Relaxed structures from a DFT study of Si substituting for Ru at the metastable form of the coincidence interface of RuAl(110) with O-terminated α-quartz SiO2(0001)

They can include metastable forms and reference structures, such as a clean host or a free molecule. Learned potentials proposed many of the starting structures, and made any amorphous part.

A slab (Al66O72Ru65Si31, net moment 4.7 μB), relaxed in r2SCAN with the first 38 atoms held:
234
Lattice="0 8.4365 0 -14.9137 0 0 0 0 36.83" pbc="T T F"
Si -7.109 1.477 15.143
Si -12.149 1.539 15.18
Si -4.589 5.694 15.153
Si -9.642 5.775 15.157
Si -14.53 5.957 15.245
Si -2.191 1.655 15.305
O -5.841 2.028 15.995
O -3.254 6.054 16.011
O -13.243 0.809 16.136
O -10.845 1.827 16.102
O -10.687 4.999 16.139
O -5.65 5.104 16.231
O -13.221 6.101 16.18
O -8.434 6.204 16.172
O -8.008 0.705 16.287
O -0.905 1.721 16.315
O -3.345 1.263 16.419
O -0.666 5.483 16.441
Al -2.251 5.518 17.443
Al -5.066 1.272 17.483
Al -14.29 1.354 17.501
Ru -9.938 3.483 17.603
Ru -6.444 3.463 17.618
Al -10.987 1.09 17.748
Al -8.128 5.328 17.744
Al -11.145 5.762 17.732
Ru -9.379 7.643 17.661
Ru -12.75 7.711 17.687
Ru -3.587 7.673 17.713
Al -8.199 1.656 17.82
Ru -0.695 3.489 17.815
Al -14.022 5.457 17.786
Ru -6.732 7.784 17.778
Al -2.129 1.328 17.915
Ru -3.637 3.45 17.902
Al -5.231 5.747 17.865
Ru -0.716 7.587 17.907
Ru -12.616 3.34 17.99
O -3.821 2.89 6.54
O -10.698 7.768 6.5
O -8.732 2.829 6.587
O -1.264 7.032 6.573
O -6.329 7.069 6.593
O -13.496 3.034 6.665
O -4.757 2.112 7.601
O -12.019 5.123 7.569
O -2.285 6.343 7.617
O -9.628 2.009 7.652
O -7.225 6.279 7.682
O -12.546 6.458 7.761
Si -13.148 3.914 7.931
Si -11.303 7.564 7.982
Si -8.735 3.276 8.14
Si -3.82 3.349 8.089
Si -6.302 7.538 8.138
Si -1.308 7.548 8.105
O -1.893 0.548 8.483
O -12.096 0.376 8.636
O -4.468 4.713 8.588
O -6.962 0.451 8.656
O -9.454 4.585 8.674
O -14.401 4.665 8.665
O -12.458 2.996 9.102
O -7.483 2.982 9.122
O -2.606 3.001 9.09
O -10.19 7.08 9.074
O -5.051 7.22 9.112
O -0.148 7.214 9.167
Si -12.057 1.571 9.708
Si -2.029 1.615 9.683
Si -4.547 5.822 9.748
Si -6.997 1.594 9.787
Si -14.495 5.814 9.769
Si -9.589 5.758 9.76
O -10.559 1.693 10.327
O -0.613 1.909 10.382
O -8.135 6.032 10.435
O -5.543 1.826 10.461
O -13.072 6.063 10.487
O -3.117 6.084 10.458
O -3.046 1.03 10.809
O -8.038 1.143 10.943
O -5.605 5.307 10.86
O -0.61 5.37 10.948
O -13.061 1.204 10.95
O -10.582 5.279 10.955
Si -9.539 1.323 11.507
Si -4.47 1.254 11.524
Si -7.061 5.506 11.522
Si -14.528 1.446 11.557
Si -12.03 5.562 11.596
Si -2.06 5.598 11.58
O -4.972 8.287 12.149
O -7.489 4.095 12.196
O -2.527 4.179 12.2
O -9.949 8.374 12.235
O -0.193 0.1 12.255
O -12.525 4.218 12.345
O -9.569 2.526 12.597
O -4.301 2.311 12.748
O -14.516 2.57 12.733
O -6.952 6.622 12.694
O -11.963 6.725 12.718
O -2 6.704 12.778
Si -8.538 3.542 13.297
Si -3.448 3.535 13.342
Si -5.948 7.715 13.303
Si -10.984 7.83 13.34
Si -13.545 3.64 13.443
Si -1.098 7.883 13.409
O -6.798 0.495 13.922
O -11.862 0.619 13.9
O -4.43 4.652 13.942
O -9.295 4.821 13.919
O -14.431 4.824 14.111
O -2.048 0.527 14.164
O -7.825 2.78 14.526
O -5.09 7.087 14.512
O -2.516 3.05 14.593
O -10.2 7.173 14.586
O -0.129 7.316 14.582
O -12.748 2.947 14.666
Ru -6.613 1.346 19.708
Ru -12.629 1.454 19.653
Ru -3.618 5.542 19.723
Ru -9.617 5.591 19.741
Ru -0.727 5.642 19.75
Ru -0.626 1.334 19.804
Ru -9.633 1.36 19.78
Ru -3.715 1.392 19.792
Al -8.131 3.476 19.763
Ru -12.595 5.539 19.767
Ru -6.674 5.6 19.785
Al -11.115 7.682 19.752
Al -5.127 7.685 19.808
Al -14.215 3.523 19.936
Al -10.998 3.502 19.913
Al -5.22 3.5 19.857
Al -2.126 3.451 19.899
Al -14.034 7.692 19.859
Al -8.155 7.698 19.86
Al -2.239 7.738 19.888
Al -8.108 1.349 21.877
Al -14.081 1.367 21.923
Al -11.136 1.38 21.882
Al -5.174 1.374 21.918
Al -2.178 1.358 21.904
Ru -12.608 3.485 21.928
Ru -9.583 3.466 21.936
Ru -6.667 3.483 21.917
Ru -3.668 3.47 21.934
Al -14.118 5.592 21.9
Al -11.092 5.577 21.897
Al -8.157 5.605 21.905
Al -5.134 5.576 21.882
Al -2.183 5.593 21.927
Ru -12.588 7.691 21.894
Ru -9.646 7.704 21.905
Ru -6.63 7.687 21.92
Ru -3.681 7.694 21.935
Ru -0.673 7.695 21.93
Ru -0.698 3.475 21.98
Ru -12.602 1.365 24.007
Ru -9.627 1.372 24.001
Ru -6.644 1.37 24.024
Ru -3.658 1.363 24.033
Ru -0.691 1.369 24.029
Al -11.109 3.478 24.022
Al -5.149 3.469 24.033
Ru -12.611 5.58 23.999
Ru -9.621 5.576 24.032
Ru -6.638 5.572 24.015
Ru -3.671 5.588 24.033
Ru -0.686 5.584 24.034
Al -14.095 7.695 24.028
Al -11.128 7.688 24.02
Al -8.141 7.69 24.007
Al -5.155 7.695 24.042
Al -2.17 7.69 24.042
Al -14.093 3.473 24.05
Al -8.124 3.474 24.058
Al -2.196 3.478 24.075
Al -14.106 1.365 26.11
Al -11.124 1.371 26.094
Al -8.126 1.35 26.087
Al -5.15 1.364 26.13
Ru -12.583 3.467 26.129
Al -14.091 5.591 26.11
Al -11.14 5.582 26.096
Al -8.11 5.591 26.126
Al -5.167 5.58 26.125
Ru -12.62 7.705 26.135
Ru -9.65 7.7 26.121
Ru -6.641 7.688 26.127
Ru -3.658 7.698 26.147
Al -2.177 1.372 26.169
Ru -9.57 3.472 26.201
Ru -6.666 3.468 26.195
Ru -3.692 3.472 26.17
Ru -0.683 3.477 26.154
Al -2.194 5.58 26.169
Ru -0.683 7.695 26.151
Al -8.19 7.695 28.122
Ru -9.664 1.345 28.221
Ru -6.661 1.352 28.239
Al -14.058 3.478 28.151
Al -11.052 3.474 28.214
Al -2.158 3.488 28.186
Ru -9.674 5.589 28.205
Al -14.081 7.707 28.213
Al -11.203 7.696 28.229
Al -5.115 7.667 28.205
Al -2.193 7.688 28.191
Ru -12.591 1.391 28.291
Ru -0.641 1.36 28.344
Al -5.222 3.475 28.295
Ru -12.606 5.596 28.274
Ru -6.625 5.625 28.31
Ru -3.713 5.552 28.311
Ru -0.637 5.602 28.311
Ru -3.695 1.395 28.369
Ru -8.083 3.488 28.418
Al -2.18 5.559 30.138
Si -11.121 5.69 30.138
Al -5.232 0.967 30.235
Al -8.21 1.439 30.224
Al -2.145 1.392 30.179
Al -14.118 5.137 30.241
Al -8.238 5.354 30.223
Ru -6.903 7.59 30.189
Ru -11.069 1.266 30.294
Al -14.039 1.799 30.281
Ru -9.66 7.615 30.268
Ru -12.288 3.551 30.361

A slab (Al66O72Ru65Si31, net moment 5.8 μB), relaxed in r2SCAN with the first 38 atoms held:
234
Lattice="0 8.4365 0 -14.9137 0 0 0 0 36.83" pbc="T T F"
Si -7.109 1.477 15.143
Si -12.149 1.539 15.18
Si -4.589 5.694 15.153
Si -9.642 5.775 15.157
Si -14.53 5.957 15.245
Si -2.191 1.655 15.305
O -5.841 2.028 15.995
O -3.254 6.054 16.011
O -13.243 0.809 16.136
O -10.845 1.827 16.102
O -10.687 4.999 16.139
O -5.65 5.104 16.231
O -13.221 6.101 16.18
O -8.434 6.204 16.172
O -8.008 0.705 16.287
O -0.905 1.721 16.315
O -3.345 1.263 16.419
O -0.666 5.483 16.441
Al -2.251 5.518 17.443
Al -5.066 1.272 17.483
Al -14.29 1.354 17.501
Ru -9.938 3.483 17.603
Ru -6.444 3.463 17.618
Al -10.987 1.09 17.748
Al -8.128 5.328 17.744
Al -11.145 5.762 17.732
Ru -9.379 7.643 17.661
Ru -12.75 7.711 17.687
Ru -3.587 7.673 17.713
Al -8.199 1.656 17.82
Ru -0.695 3.489 17.815
Al -14.022 5.457 17.786
Ru -6.732 7.784 17.778
Al -2.129 1.328 17.915
Ru -3.637 3.45 17.902
Al -5.231 5.747 17.865
Ru -0.716 7.587 17.907
Ru -12.616 3.34 17.99
O -3.821 2.891 6.539
O -10.695 7.763 6.499
O -8.731 2.83 6.587
O -1.263 7.032 6.573
O -6.33 7.068 6.593
O -13.5 3.031 6.668
O -4.758 2.113 7.599
O -12.021 5.123 7.564
O -2.283 6.342 7.617
O -9.629 2.01 7.651
O -7.225 6.28 7.683
O -12.546 6.459 7.765
Si -13.149 3.914 7.931
Si -11.301 7.563 7.981
Si -8.736 3.277 8.14
Si -3.82 3.35 8.089
Si -6.302 7.538 8.138
Si -1.307 7.548 8.105
O -1.893 0.547 8.483
O -12.092 0.378 8.633
O -4.467 4.713 8.588
O -6.962 0.452 8.655
O -9.454 4.586 8.672
O -14.401 4.666 8.665
O -12.459 2.996 9.101
O -7.484 2.982 9.123
O -2.606 3.001 9.09
O -10.189 7.081 9.074
O -5.051 7.221 9.111
O -0.148 7.215 9.168
Si -12.057 1.57 9.707
Si -2.03 1.615 9.683
Si -4.547 5.823 9.748
Si -6.997 1.594 9.787
Si -14.495 5.815 9.77
Si -9.588 5.758 9.759
O -10.559 1.695 10.328
O -0.613 1.909 10.381
O -8.134 6.032 10.435
O -5.543 1.826 10.461
O -13.072 6.061 10.488
O -3.117 6.085 10.458
O -3.046 1.03 10.81
O -8.038 1.142 10.942
O -13.061 1.202 10.948
O -5.605 5.307 10.86
O -0.61 5.371 10.947
O -10.581 5.278 10.954
Si -9.539 1.324 11.506
Si -4.47 1.254 11.524
Si -7.06 5.506 11.523
Si -14.528 1.446 11.556
Si -12.029 5.561 11.596
Si -2.06 5.598 11.58
O -4.973 8.287 12.148
O -7.489 4.095 12.196
O -2.527 4.18 12.2
O -9.948 8.375 12.235
O -0.193 0.1 12.255
O -12.523 4.219 12.347
O -9.568 2.527 12.597
O -4.301 2.311 12.748
O -14.514 2.571 12.731
O -6.952 6.621 12.694
O -11.962 6.725 12.717
O -2 6.704 12.778
Si -8.537 3.542 13.297
Si -3.448 3.535 13.341
Si -5.947 7.715 13.303
Si -10.984 7.83 13.34
Si -13.544 3.64 13.443
Si -1.098 7.883 13.409
O -6.798 0.495 13.923
O -11.862 0.62 13.9
O -4.43 4.652 13.942
O -9.295 4.821 13.919
O -14.431 4.823 14.111
O -2.048 0.527 14.164
O -7.825 2.78 14.526
O -5.089 7.087 14.512
O -2.517 3.05 14.593
O -10.2 7.173 14.587
O -0.129 7.316 14.581
O -12.749 2.947 14.667
Ru -6.61 1.343 19.706
Ru -12.63 1.455 19.654
Ru -3.616 5.541 19.722
Ru -9.62 5.593 19.741
Ru -0.626 1.334 19.806
Ru -9.634 1.358 19.78
Ru -3.715 1.393 19.791
Al -8.133 3.476 19.76
Ru -12.595 5.539 19.767
Ru -6.673 5.602 19.783
Ru -0.727 5.642 19.751
Al -11.118 7.684 19.752
Al -5.124 7.683 19.808
Al -14.217 3.523 19.936
Al -10.999 3.501 19.913
Al -5.221 3.501 19.856
Al -2.123 3.45 19.902
Al -14.035 7.692 19.862
Al -8.157 7.698 19.86
Al -2.237 7.738 19.89
Al -8.109 1.348 21.873
Al -14.081 1.365 21.927
Al -11.138 1.379 21.882
Al -5.173 1.375 21.915
Al -2.177 1.358 21.907
Ru -12.612 3.482 21.929
Ru -9.585 3.464 21.936
Ru -6.667 3.484 21.914
Ru -3.666 3.469 21.935
Al -14.119 5.592 21.901
Al -11.096 5.575 21.892
Al -8.157 5.604 21.899
Al -5.129 5.576 21.874
Al -2.183 5.591 21.927
Ru -12.587 7.69 21.899
Ru -9.648 7.703 21.904
Ru -6.629 7.687 21.915
Ru -3.679 7.695 21.936
Ru -0.675 7.695 21.937
Ru -0.696 3.473 21.984
Ru -12.601 1.364 24.017
Ru -9.629 1.368 23.997
Ru -6.644 1.359 24.015
Ru -3.661 1.366 24.035
Ru -0.69 1.365 24.033
Al -11.12 3.477 24.02
Al -8.122 3.477 24.045
Al -5.152 3.469 24.027
Ru -12.611 5.584 23.998
Ru -9.626 5.583 24.015
Ru -6.63 5.589 23.996
Ru -3.672 5.585 24.035
Ru -0.689 5.585 24.034
Al -14.091 7.694 24.037
Al -11.121 7.691 24.035
Al -8.147 7.691 24.013
Al -5.147 7.698 24.044
Al -14.095 3.472 24.06
Al -2.188 3.476 24.075
Al -2.178 7.69 24.056
Al -14.105 1.364 26.115
Al -11.113 1.363 26.111
Al -8.13 1.351 26.071
Al -5.16 1.368 26.148
Ru -12.591 3.472 26.148
Ru -6.642 3.469 26.146
Al -14.096 5.584 26.101
Al -11.132 5.587 26.088
Al -8.094 5.595 26.076
Al -5.173 5.578 26.141
Ru -9.632 7.688 26.145
Ru -6.643 7.697 26.123
Al -2.179 1.362 26.165
Ru -9.612 3.478 26.15
Ru -3.676 3.47 26.16
Ru -0.685 3.475 26.172
Al -2.196 5.585 26.171
Ru -12.607 7.697 26.157
Ru -3.679 7.697 26.166
Ru -0.678 7.691 26.155
Si -8.13 3.493 28.04
Al -14.073 3.47 28.194
Al -11.064 3.469 28.233
Al -2.178 3.487 28.194
Ru -9.622 5.547 28.207
Al -5.223 7.643 28.238
Al -14.073 7.697 28.218
Al -8.123 7.702 28.16
Al -2.187 7.68 28.19
Ru -0.649 1.346 28.34
Ru -12.585 1.375 28.29
Ru -9.6 1.417 28.258
Ru -6.713 1.478 28.279
Al -5.141 3.487 28.267
Ru -6.701 5.498 28.314
Ru -12.578 5.573 28.27
Ru -3.708 5.58 28.317
Ru -0.626 5.599 28.312
Al -11.157 7.704 28.259
Ru -3.7 1.362 28.354
Al -2.17 5.558 30.139
Al -5.247 1.041 30.226
Al -2.162 1.393 30.17
Ru -11.056 1.309 30.302
Al -8.175 1.269 30.306
Al -14.059 1.714 30.289
Ru -12.365 3.481 30.335
Al -14.052 5.246 30.268
Al -8.274 5.511 30.282
Ru -11.055 5.644 30.265
Ru -6.841 7.61 30.27
Ru -9.618 7.662 30.276
